Relaxed structures: HgBi2

Films of HgBi2 with (10-10) faces were cut to different thicknesses. Each has the bulk's composition, and bare surfaces. Indices refer to the conventional cell of the ordered crystal (P-3m1). On the cubic axes of the simpler crystal in which Hg and Bi aren't told apart, (10-10) is of the type {211}. The in-plane lattice was held at the bulk's, and all atoms relaxed.

HgBi2 (P-3m1), relaxed in r2SCAN+D3(BJ)+SOC:
{"group": "P-3m1", "cell": {"a": 4.512, "c": 5.445}, "sites": [["Bi", "2d", "1/3", "2/3", 0.3414], ["Hg", "1a", 0, 0, 0]]}

The (10-10) surface of HgBi2 (P-3m1), 3.9 Å film, relaxed in r2SCAN:
3
Lattice="4.5087 0 0 0 5.7801 0 0 0 15.5961" pbc="T T F"
Bi 0 1.695 6.896
Hg 2.254 0 7.798
Bi 0 4.085 8.7

The (10-10) surface of HgBi2 (P-3m1), 3.9 Å film, relaxed in PBEsol:
3
Lattice="4.4965 0 0 0 5.2876 0 0 0 15.5961" pbc="T T F"
Bi 0 1.541 6.815
Hg 2.248 0 7.798
Bi 0 3.747 8.782

The (10-10) surface of HgBi2 (P-3m1), 3.9 Å film, relaxed in r2SCAN+D3(BJ)+SOC:
3
Lattice="4.5191 0 0 0 5.4382 0 0 0 15.5961" pbc="T T F"
Bi 0 1.606 6.801
Hg 2.26 0 7.798
Bi 0 3.832 8.795

The (10-10) surface of HgBi2 (P-3m1), 7.8 Å film, relaxed in r2SCAN+D3(BJ)+SOC:
6
Lattice="4.5191 0 0 0 5.4382 0 0 0 19.4903" pbc="T T F"
Bi 0 1.435 6.662
Hg 2.26 5.333 7.79
Bi 0 3.565 8.76
Bi 2.26 1.873 10.73
Hg 0 0.106 11.701
Bi 2.26 4.003 12.828

The (10-10) surface of HgBi2 (P-3m1), 11.7 Å film, relaxed in r2SCAN:
9
Lattice="4.5087 0 0 0 5.7801 0 0 0 23.3844" pbc="T T F"
Bi 0 1.04 6.72
Hg 2.254 5.206 7.735
Bi 0 3.265 8.705
Bi 2.254 1.848 10.627
Hg 0 0 11.692
Bi 2.254 3.932 12.758
Bi 0 2.515 14.68
Hg 2.254 0.574 15.649
Bi 0 4.741 16.665

The (10-10) surface of HgBi2 (P-3m1), 11.7 Å film, relaxed in PBEsol:
9
Lattice="4.4965 0 0 0 5.2876 0 0 0 23.3844" pbc="T T F"
Bi 0 1.231 6.662
Hg 2.248 5.043 7.727
Bi 0 3.347 8.775
Bi 2.248 1.647 10.575
Hg 0 0 11.692
Bi 2.248 3.64 12.809
Bi 0 1.941 14.609
Hg 2.248 0.244 15.657
Bi 0 4.056 16.722

The (10-10) surface of HgBi2 (P-3m1), 11.7 Å film, relaxed in r2SCAN+D3(BJ)+SOC:
9
Lattice="4.5191 0 0 0 5.4382 0 0 0 23.3844" pbc="T T F"
Bi 0 1.309 6.622
Hg 2.26 5.204 7.758
Bi 0 3.417 8.761
Bi 2.26 1.725 10.564
Hg 0 0 11.692
Bi 2.26 3.713 12.82
Bi 0 2.021 14.624
Hg 2.26 0.234 15.627
Bi 0 4.129 16.762

The (10-10) surface of HgBi2 (P-3m1), 15.6 Å film, relaxed in r2SCAN:
12
Lattice="4.5087 0 0 0 5.7801 0 0 0 27.2786" pbc="T T F"
Bi 0 1.055 6.728
Hg 2.254 5.246 7.799
Bi 0 3.249 8.764
Bi 2.254 1.745 10.543
Hg 0 5.611 11.675
Bi 2.254 3.682 12.834
Bi 0 2.098 14.445
Hg 2.254 0.169 15.604
Bi 0 4.035 16.736
Bi 2.254 2.531 18.514
Hg 0 0.534 19.48
Bi 2.254 4.725 20.551

The (10-10) surface of HgBi2 (P-3m1), 15.6 Å film, relaxed in PBEsol:
12
Lattice="4.4965 0 0 0 5.2876 0 0 0 27.2786" pbc="T T F"
Bi 0 1.171 6.651
Hg 2.248 4.989 7.744
Bi 0 3.265 8.793
Bi 2.248 1.554 10.536
Hg 0 5.185 11.668
Bi 2.248 3.504 12.831
Bi 0 1.784 14.448
Hg 2.248 0.103 15.611
Bi 0 3.734 16.743
Bi 2.248 2.023 18.485
Hg 0 0.299 19.535
Bi 2.248 4.117 20.627

The (10-10) surface of HgBi2 (P-3m1), 15.6 Å film, relaxed in r2SCAN+D3(BJ)+SOC:
12
Lattice="4.5191 0 0 0 5.4382 0 0 0 27.2786" pbc="T T F"
Bi 0 1.193 6.606
Hg 2.26 5.088 7.75
Bi 0 3.296 8.756
Bi 2.26 1.607 10.524
Hg 0 5.318 11.672
Bi 2.26 3.572 12.821
Bi 0 1.867 14.457
Hg 2.26 0.12 15.607
Bi 0 3.831 16.754
Bi 2.26 2.142 18.523
Hg 0 0.35 19.529
Bi 2.26 4.245 20.673
